Relaxed surfaces of KOHf2N5TiSr2 (P4/nmm)

Miller indices refer to the conventional cell with roughly a = 4.0 Å, c = 24.2 Å. A slab's termination, or an adsorbate's site, needn't be the most stable one. Unless it was free, the lattice is the bulk crystal's, which may come from another functional.

A (001) slab (4 Hf, 2 K, 10 N, 2 O, 4 Sr and 2 Ti atoms), relaxed in r2SCAN:
24
Lattice="3.9724 0 0 0 3.9724 0 0 0 37.7483" pbc="T T F"
K 0.993 0.993 7.787
O 2.979 2.979 8.229
Hf 2.979 2.979 10.143
N 2.979 0.993 10.952
N 0.993 2.979 10.952
Ti 0.993 0.993 11.566
N 0.993 0.993 13.38
Sr 2.979 2.979 13.489
Sr 0.993 0.993 15.909
N 2.979 2.979 16.088
Hf 2.979 2.979 18.086
N 2.979 0.993 18.874
N 0.993 2.979 18.874
Hf 0.993 0.993 19.663
N 0.993 0.993 21.66
Sr 2.979 2.979 21.839
Sr 0.993 0.993 24.26
N 2.979 2.979 24.368
Ti 2.979 2.979 26.182
N 2.979 0.993 26.797
N 0.993 2.979 26.797
Hf 0.993 0.993 27.605
O 0.993 0.993 29.519
K 2.979 2.979 29.961

A (100) slab (12 Hf, 6 K, 30 N, 6 O, 12 Sr and 6 Ti atoms), relaxed in r2SCAN:
72
Lattice="3.9724 0 0 0 24.4224 0 0 0 25.4909" pbc="T T F"
N 0.993 11.989 7.623
N 0.993 4.237 7.761
Hf 2.979 11.177 7.751
N 0.993 19.917 7.819
K 2.979 23.371 7.836
Hf 2.979 3.412 7.925
Sr 2.979 15.153 7.931
Ti 2.979 19.301 7.932
Sr 2.979 6.873 8.039
O 2.979 1.541 8.155
N 2.979 9.281 8.211
N 2.979 17.541 8.187
N 0.993 14.841 9.542
Hf 0.993 12.828 9.601
O 0.993 22.799 9.595
N 2.979 12.013 9.671
Hf 0.993 20.862 9.685
N 2.979 4.246 9.777
Ti 0.993 4.863 9.78
N 0.993 6.685 9.758
Sr 0.993 9.266 9.83
Sr 0.993 17.527 9.79
N 2.979 20.053 9.789
K 0.993 1.079 9.884
N 0.993 4.26 11.744
N 0.993 12.219 11.707
Sr 2.979 15.106 11.728
N 0.993 20.091 11.749
K 2.979 23.287 11.678
Hf 2.979 3.465 11.812
Sr 2.979 6.857 11.827
Hf 2.979 11.421 11.77
N 2.979 17.666 11.83
Ti 2.979 19.481 11.753
O 2.979 1.552 11.896
N 2.979 9.447 11.946
N 0.993 14.975 13.545
O 0.993 22.87 13.594
N 2.979 4.331 13.741
Ti 0.993 4.942 13.738
N 0.993 6.757 13.66
Hf 0.993 13.001 13.721
Sr 0.993 17.566 13.664
N 2.979 20.162 13.746
Hf 0.993 20.958 13.679
K 0.993 1.135 13.813
Sr 0.993 9.316 13.763
N 2.979 12.203 13.784
K 2.979 23.344 15.607
N 0.993 4.369 15.702
Sr 2.979 6.895 15.701
Sr 2.979 15.157 15.661
N 2.979 17.738 15.733
Ti 2.979 19.559 15.711
N 0.993 20.176 15.714
Hf 2.979 3.56 15.806
N 0.993 12.41 15.82
O 2.979 1.623 15.896
N 2.979 9.582 15.949
Hf 2.979 11.595 15.89
N 0.993 6.882 17.304
N 0.993 15.141 17.28
O 0.993 22.881 17.336
Sr 0.993 17.549 17.451
Ti 0.993 5.122 17.559
Sr 0.993 9.269 17.56
Hf 0.993 21.01 17.566
K 0.993 1.051 17.655
N 2.979 4.505 17.672
Hf 0.993 13.246 17.74
N 2.979 20.186 17.73
N 2.979 12.434 17.868

A (113) slab (16 Hf, 8 K, 40 N, 8 O, 16 Sr and 8 Ti atoms), relaxed in r2SCAN:
96
Lattice="5.6178 0 0 2.8089 25.8353 0 0 0 25.7979" pbc="T T F"
Hf 2.809 10.011 7.938
Hf 5.618 18.158 7.995
Ti 5.618 1.426 8.093
O 5.618 20.012 8.462
N 5.618 3.182 8.55
Sr 2.809 3.217 8.692
N 2.809 11.847 8.657
K 2.809 20.586 8.708
Sr 5.618 11.974 8.82
N 1.438 9.035 8.912
N 4.179 9.035 8.912
N 1.373 0.582 8.99
N 4.245 0.582 8.99
N 4.253 17.219 8.985
N 6.982 17.219 8.985
K 5.618 22.739 9.205
Sr 5.618 5.537 9.374
O 2.809 23.181 9.417
N 2.809 5.692 9.472
Sr 2.809 14.297 9.458
N 5.618 14.336 9.625
Hf 2.809 7.641 9.935
Hf 2.809 25.02 9.999
Ti 5.618 16.089 10.102
Ti 2.809 0.563 10.432
Hf 5.618 9.111 10.442
Hf 2.809 17.511 10.489
N 2.809 2.263 11.101
O 2.809 19.331 11.103
Sr 5.618 2.344 11.197
N 5.618 10.966 11.187
Sr 2.809 11.084 11.25
K 5.618 19.687 11.263
N 1.406 7.857 11.527
N 4.211 7.857 11.527
N 4.208 16.278 11.595
N 7.028 16.278 11.595
N 4.213 25.304 11.552
N 7.022 25.304 11.552
Sr 2.809 4.694 11.946
K 2.809 21.883 11.924
N 5.618 4.832 11.987
O 5.618 22.281 11.974
Sr 5.618 13.411 12.1
N 2.809 13.54 12.071
Hf 5.618 6.712 12.65
Hf 5.618 24.095 12.604
Ti 2.809 15.253 12.688
Hf 2.809 8.129 13.148
Ti 2.809 25.423 13.11
Hf 5.618 16.581 13.194
N 5.618 1.302 13.727
Sr 2.809 1.43 13.698
N 2.809 10.01 13.811
O 5.618 18.396 13.824
Sr 5.618 10.147 13.852
K 2.809 18.793 13.874
N 4.213 15.373 14.246
N 7.022 15.373 14.246
N 4.208 24.399 14.203
N 7.028 24.399 14.203
N 1.403 6.984 14.271
N 4.215 6.984 14.271
Sr 5.618 3.757 14.548
K 5.618 20.989 14.535
N 2.809 3.875 14.611
Sr 2.809 12.497 14.601
N 5.618 12.579 14.696
O 2.809 21.345 14.695
Hf 2.809 23.166 15.308
Hf 2.809 5.731 15.356
Ti 5.618 14.278 15.366
Ti 5.618 24.587 15.696
Hf 2.809 15.656 15.799
Hf 5.618 7.201 15.863
N 2.809 0.505 16.173
Sr 5.618 0.544 16.34
N 5.618 9.149 16.326
Sr 2.809 9.304 16.424
O 2.809 17.496 16.381
K 5.618 17.937 16.593
N 4.182 14.26 16.808
N 7.054 14.26 16.808
N 4.253 23.457 16.813
N 6.982 23.457 16.813
N 1.371 5.806 16.885
N 4.247 5.806 16.885
Sr 2.809 2.867 16.977
N 5.618 2.994 17.141
Sr 5.618 11.625 17.105
K 2.809 20.09 17.09
N 2.809 11.66 17.247
O 5.618 20.665 17.336
Ti 2.809 13.416 17.705
Hf 5.618 22.518 17.803
Hf 5.618 4.83 17.86

A (201) slab (24 Hf, 12 K, 60 N, 12 O, 24 Sr and 12 Ti atoms), relaxed in r2SCAN:
144
Lattice="3.9724 0 0 0 49.006 0 0 0 27.6189" pbc="T T F"
K 0.993 23.344 7.795
N 2.979 28.538 8.127
Hf 0.993 27.712 8.225
O 0.993 25.821 8.296
N 0.993 4.1 8.648
Sr 0.993 31.142 8.65
Ti 2.979 4.653 8.74
N 0.993 11.99 8.702
Hf 0.993 35.446 8.743
N 2.979 36.266 8.686
Sr 2.979 8.78 8.878
Hf 2.979 12.786 8.87
N 0.993 19.771 9.023
N 0.993 33.517 9.034
N 2.979 6.412 9.061
Sr 2.979 17.047 9.306
Hf 2.979 20.521 9.27
O 2.979 22.452 9.309
Sr 0.993 39.391 9.274
N 2.979 14.665 9.411
Ti 0.993 43.518 9.647
N 2.979 44.135 9.594
N 0.993 41.74 9.744
K 0.993 47.63 9.865
K 2.979 25.22 9.998
N 0.993 28.369 10.141
Ti 2.979 28.981 10.205
N 2.979 30.796 10.347
Hf 0.993 3.003 10.431
O 0.993 1.094 10.489
N 0.993 9.051 10.509
N 2.979 3.845 10.596
Sr 0.993 6.317 10.627
Hf 0.993 11.054 10.643
Sr 2.979 33.362 10.648
N 2.979 11.874 10.748
N 0.993 36.105 10.73
Hf 2.979 36.925 10.732
N 2.979 38.933 10.855
Sr 0.993 14.603 11.034
N 0.993 17.232 11.011
Ti 0.993 19.044 11.126
N 2.979 19.7 11.101
Sr 2.979 41.594 11.335
K 0.993 22.817 11.549
Hf 2.979 44.921 11.532
N 0.993 44.095 11.567
O 2.979 46.851 11.631
O 0.993 25.486 11.984
K 2.979 0.541 12.135
Hf 0.993 27.4 12.099
N 2.979 28.196 12.095
Sr 0.993 30.783 12.424
Ti 2.979 4.308 12.534
N 0.993 3.707 12.554
N 2.979 6.118 12.715
Sr 2.979 8.672 12.652
N 0.993 11.568 12.772
N 0.993 33.348 12.769
Hf 0.993 35.33 12.769
N 2.979 36.131 12.775
Hf 2.979 12.363 12.872
Sr 0.993 39.006 13.047
N 2.979 14.33 13.12
Sr 2.979 16.915 13.131
N 0.993 19.544 13.062
Hf 2.979 20.326 13.216
O 2.979 22.239 13.336
N 0.993 41.546 13.387
Ti 0.993 43.362 13.467
N 2.979 43.973 13.527
K 0.993 47.18 13.7
K 2.979 24.88 13.919
N 0.993 28.087 14.092
Ti 2.979 28.698 14.152
N 2.979 30.514 14.232
O 0.993 0.815 14.283
Hf 0.993 2.728 14.403
Sr 0.993 6.139 14.488
N 0.993 8.724 14.499
N 2.979 3.51 14.557
Sr 2.979 33.054 14.572
Hf 0.993 10.691 14.747
N 2.979 11.486 14.847
N 0.993 35.93 14.844
Hf 2.979 36.73 14.85
N 2.979 38.712 14.85
N 0.993 16.936 14.903
Sr 0.993 14.382 14.967
Ti 0.993 18.746 15.085
N 2.979 19.347 15.065
Sr 2.979 41.277 15.194
K 0.993 22.513 15.484
N 0.993 43.864 15.524
Hf 2.979 44.66 15.52
O 2.979 46.574 15.635
O 0.993 25.21 15.988
K 2.979 0.237 16.07
Hf 0.993 27.139 16.087
N 2.979 27.965 16.052
Sr 0.993 30.466 16.284
N 0.993 3.354 16.518
Ti 2.979 4.01 16.493
N 2.979 5.822 16.608
Sr 2.979 8.451 16.585
N 0.993 33.127 16.764
N 0.993 11.18 16.871
Hf 0.993 35.135 16.887
N 2.979 35.956 16.889
Hf 2.979 12 16.976
Sr 2.979 16.737 16.992
N 0.993 19.209 17.023
Sr 0.993 38.698 16.971
N 2.979 14.003 17.11
O 2.979 21.96 17.13
Hf 2.979 20.051 17.188
N 0.993 41.264 17.272
Ti 0.993 43.079 17.414
N 2.979 43.691 17.478
K 0.993 46.84 17.621
K 2.979 24.43 17.753
N 2.979 30.32 17.875
N 0.993 27.925 18.025
Ti 2.979 28.542 17.972
N 0.993 8.389 18.208
O 0.993 0.602 18.31
Hf 0.993 2.533 18.349
Sr 0.993 6.007 18.313
Sr 2.979 32.669 18.345
N 2.979 3.283 18.596
N 0.993 16.642 18.558
N 2.979 38.543 18.585
Hf 0.993 10.268 18.749
Sr 0.993 14.274 18.741
N 2.979 11.064 18.917
Ti 0.993 18.401 18.879
N 0.993 35.794 18.933
Hf 2.979 36.614 18.876
N 2.979 18.954 18.971
Sr 2.979 40.918 18.969
O 2.979 46.239 19.323
Hf 2.979 44.348 19.394
N 0.993 43.522 19.492
K 2.979 48.716 19.824

A (103) slab (12 Hf, 6 K, 30 N, 6 O, 12 Sr and 6 Ti atoms), relaxed in r2SCAN:
72
Lattice="3.9724 0 0 0 27.1748 0 0 0 25.636" pbc="T T F"
N 0.993 11.45 8.128
Sr 0.993 14.873 8.141
K 0.993 23.917 8.136
Sr 0.993 5.639 8.168
N 0.993 20.15 8.289
N 0.993 2.7 8.406
Hf 2.979 11.959 8.571
Hf 2.979 20.718 8.669
Ti 2.979 3.021 8.807
O 0.993 26.282 9.249
N 0.993 7.804 9.275
N 2.979 13.856 9.331
N 0.993 16.967 9.33
O 2.979 22.566 9.296
N 2.979 4.753 9.482
Hf 0.993 9.732 9.644
Hf 0.993 0.923 9.804
Ti 0.993 18.698 9.784
N 2.979 10.533 10.034
N 2.979 1.688 10.171
N 2.979 19.342 10.157
K 2.979 25.092 10.65
Sr 2.979 7.062 10.735
Sr 2.979 16.224 10.777
Sr 0.993 3.97 11.433
Sr 0.993 13.111 11.383
K 0.993 22.161 11.404
N 0.993 9.609 11.841
N 0.993 0.887 11.937
N 0.993 18.499 11.937
Hf 2.979 10.34 12.187
Ti 2.979 1.396 12.258
Hf 2.979 19.225 12.268
N 0.993 15.413 12.615
O 0.993 24.657 12.593
N 0.993 6.281 12.704
N 2.979 12.184 12.932
N 2.979 3.052 13.021
O 2.979 20.983 13.043
Hf 0.993 8.125 13.45
Ti 0.993 17.069 13.378
Hf 0.993 26.414 13.368
N 2.979 17.578 13.699
N 2.979 27.141 13.699
N 2.979 8.856 13.795
Sr 2.979 14.495 14.203
K 2.979 23.479 14.232
Sr 2.979 5.354 14.253
Sr 0.993 2.241 14.859
Sr 0.993 11.402 14.901
K 0.993 20.548 14.986
N 0.993 16.776 15.465
N 0.993 26.298 15.479
N 0.993 7.932 15.602
Hf 2.979 17.541 15.832
Ti 2.979 26.941 15.852
Hf 2.979 8.733 15.992
N 0.993 13.712 16.154
N 2.979 1.497 16.306
N 0.993 4.609 16.305
O 0.993 23.073 16.34
N 2.979 10.661 16.361
O 2.979 19.358 16.387
Ti 0.993 15.444 16.829
Hf 0.993 24.922 16.967
Hf 0.993 6.506 17.065
N 2.979 15.765 17.23
N 2.979 25.489 17.347
Sr 2.979 3.591 17.495
N 2.979 7.015 17.508
Sr 2.979 12.826 17.468
K 2.979 21.723 17.5

A (213) slab (24 Hf, 12 K, 60 N, 12 O, 24 Sr and 12 Ti atoms), relaxed in r2SCAN:
144
Lattice="8.8825 0 0 -1.7765 24.9971 0 0 0 25.6656" pbc="T T F"
K 4.858 1.709 7.93
Sr 6.649 18.593 8.045
Sr 1.292 10.097 8.07
Hf 3.847 12.399 8.204
N 7.839 12.641 8.214
Hf 7.384 4.432 8.299
N 2.61 4.815 8.253
N 4.565 20.864 8.33
Ti 0.313 20.667 8.394
O 3.461 24.197 8.49
O 7.384 2.569 8.608
N 6.904 16.197 8.585
N 1.538 7.804 8.698
N 3.838 10.542 8.743
N 0.391 18.916 8.721
N 2.152 13.111 8.838
Hf 6.673 14.201 8.779
N 5.724 5.164 8.945
Hf 3.275 22.322 8.893
Ti 1.386 5.979 8.977
N -1.315 21.226 9.007
K 5.873 24.883 9.162
Sr 3.975 7.987 9.294
Sr 0.41 16.461 9.307
K 1.267 2.268 9.525
Sr 6.56 10.579 9.589
N 4.872 13.43 9.608
Sr 3.062 18.958 9.599
N 1.413 21.634 9.628
N 8.436 5.34 9.714
Hf 3.873 4.603 9.839
Hf 0.29 12.73 9.79
Ti 5.713 20.953 9.882
O -0.511 24.536 10.146
N 6.53 8.064 10.244
N 2.977 16.441 10.205
O 3.906 2.728 10.291
N 0.347 10.819 10.386
Hf 3.027 14.484 10.406
N 5.752 19.198 10.435
Ti 6.556 6.289 10.52
Hf -0.468 22.658 10.482
N 7.473 13.962 10.652
N 4.002 21.996 10.746
N 2.156 5.703 10.769
K 3.974 0.123 10.857
Sr 5.733 16.727 10.906
Sr 0.338 8.316 10.962
K 6.578 2.534 11.297
Sr 3.004 10.887 11.295
Sr -0.499 19.347 11.327
N 4.824 5.863 11.48
N 1.285 13.926 11.456
N 6.688 22.103 11.521
Hf 0.394 5.017 11.73
Hf 5.753 13.203 11.669
Ti 2.268 21.453 11.704
N 3.109 8.392 11.905
N -0.395 16.823 11.912
O 4.944 24.929 11.919
N 5.766 11.266 12.041
N 2.258 19.677 12.037
O 0.398 3.145 12.093
N 7.516 6.04 12.326
Ti 3.107 6.607 12.266
N 3.998 14.208 12.293
Hf -0.426 14.873 12.276
N 0.519 22.275 12.297
Hf 4.954 23.049 12.281
K 0.466 0.532 12.644
Sr 2.239 17.156 12.645
Sr 5.726 8.715 12.677
K 3.087 2.877 13.022
Sr -0.463 11.25 13.02
Sr 4.933 19.691 12.989
N 3.143 22.366 13.339
Hf 5.705 5.357 13.384
N 1.257 6.131 13.368
Hf 2.203 13.533 13.389
N 6.66 14.198 13.372
Ti -1.33 21.799 13.4
O 3.155 0.264 13.573
N -0.482 8.728 13.629
N 4.893 17.14 13.625
O 5.715 3.476 13.747
N 2.172 11.583 13.754
N -1.333 20.014 13.761
Hf 1.382 23.389 13.935
Ti -0.491 6.953 13.962
Hf 4.906 15.203 13.997
N 3.971 6.303 14.144
N 0.492 14.48 14.21
N 5.835 22.543 14.185
Sr 2.276 9.059 14.339
K 5.858 0.875 14.369
Sr -1.228 17.519 14.371
Sr 1.438 20.09 14.704
K 8.461 3.285 14.808
Sr 4.926 11.679 14.76
N 6.657 6.41 14.92
N -0.38 22.703 14.897
N 3.186 14.444 15.013
Ti 4.102 22.117 15.145
Hf 2.244 5.747 15.183
N 4.907 9.208 15.23
Hf 7.632 13.922 15.26
N 1.429 17.587 15.279
O 8.529 0.681 15.374
N 4.129 20.342 15.421
O 2.287 3.87 15.52
N 7.682 11.965 15.461
Ti 4.946 7.453 15.784
Hf 6.786 23.803 15.827
Hf 1.486 15.675 15.876
N 0.364 6.772 16.038
N 2.223 23.066 15.951
K 2.286 1.141 16.141
Sr 7.597 9.448 16.067
N 5.787 14.976 16.058
Sr 4.099 17.827 16.077
Sr 1.367 11.945 16.359
Sr 6.684 20.419 16.372
K 4.786 3.523 16.503
N 3.091 7.18 16.659
Ti 0.391 22.427 16.688
N 4.934 23.242 16.72
Hf 7.384 6.084 16.772
N -0.376 15.294 16.828
N 1.385 9.49 16.945
Hf 3.986 14.205 16.886
N 6.821 17.864 16.922
N 0.238 20.602 16.968
O 5.052 0.84 17.057
N 3.755 12.209 17.081
O 7.198 4.209 17.176
N 6.094 7.542 17.336
Ti 1.464 7.739 17.271
N -0.834 23.591 17.413
Hf 3.275 23.973 17.366
N 2.82 15.765 17.452
Hf 6.812 16.007 17.462
Sr 4.01 9.813 17.621
Sr 0.484 18.309 17.596
K 7.577 1.7 17.736

A (110) slab (16 Hf, 8 K, 40 N, 8 O, 16 Sr and 8 Ti atoms), relaxed in r2SCAN:
96
Lattice="5.6178 0 0 0 24.4224 0 0 0 26.7955" pbc="T T F"
N 1.404 12.211 7.887
N 1.582 4.556 8.1
N 1.227 19.866 8.1
K 5.586 1.087 9.052
K 2.84 23.335 9.052
Sr 2.804 6.883 9.179
Hf 2.671 11.359 9.167
Hf 0.138 13.063 9.167
Sr 0.004 17.539 9.179
O 2.661 1.482 9.273
Hf 2.68 3.41 9.313
Ti 0.217 5.024 9.287
Sr 0.019 9.249 9.252
Sr 2.79 15.173 9.252
Ti 2.592 19.398 9.287
Hf 0.129 21.013 9.313
O 0.148 22.94 9.273
N 2.659 9.385 9.403
N 0.15 15.038 9.403
N 0.105 6.818 9.474
N 2.704 17.604 9.474
N 4.237 4.257 10.424
N 4.213 12.211 10.39
N 4.189 20.165 10.424
N 1.404 12.211 10.609
N 1.41 4.191 10.717
N 1.399 20.232 10.717
K 2.755 1.067 11.987
O 5.54 1.549 12.019
Hf 5.543 3.451 11.989
Ti 2.776 4.911 12.03
N 2.783 6.707 12.003
Sr 5.588 6.884 12.031
Sr 2.771 9.254 11.985
N 5.587 9.469 11.99
Hf 5.595 11.442 11.97
Hf 2.832 12.98 11.97
N 2.839 14.954 11.99
Sr 0.038 15.168 11.985
Sr 2.839 17.538 12.031
N 0.026 17.716 12.003
Ti 0.033 19.511 12.03
Hf 2.883 20.972 11.989
O 2.887 22.873 12.019
K 0.054 23.356 11.987
N 1.35 4.299 13.433
N 4.159 4.299 13.362
N 1.404 12.211 13.411
N 4.213 12.211 13.384
N 1.459 20.124 13.433
N 4.268 20.124 13.362
K 5.564 1.067 14.809
O 2.731 1.549 14.777
Hf 2.734 3.451 14.806
Ti 5.585 4.911 14.766
N 5.592 6.707 14.793
Sr 2.779 6.884 14.764
Sr 5.58 9.254 14.81
N 2.778 9.469 14.806
Hf 2.786 11.442 14.826
Hf 0.023 12.98 14.826
N 0.031 14.954 14.806
Sr 2.847 15.168 14.81
Sr 0.03 17.538 14.764
N 2.835 17.716 14.793
Ti 2.842 19.511 14.766
Hf 0.074 20.972 14.806
O 0.078 22.873 14.777
K 2.863 23.356 14.809
N 4.219 4.191 16.078
N 4.207 20.232 16.078
N 4.213 12.211 16.187
N 1.428 4.257 16.372
N 1.404 12.211 16.405
N 1.38 20.165 16.372
N 2.914 6.818 17.322
N 5.512 17.604 17.322
N 5.467 9.385 17.392
N 2.959 15.038 17.392
O 5.47 1.482 17.523
Hf 5.488 3.41 17.482
Ti 3.026 5.024 17.509
Sr 2.828 9.249 17.544
Sr 5.599 15.173 17.544
Ti 5.4 19.398 17.509
Hf 2.938 21.013 17.482
O 2.957 22.94 17.523
Sr 5.613 6.883 17.617
Hf 5.48 11.359 17.628
Hf 2.946 13.063 17.628
Sr 2.813 17.539 17.617
K 2.778 1.087 17.743
K 0.031 23.335 17.743
N 4.391 4.556 18.695
N 4.036 19.866 18.695
N 4.213 12.211 18.908
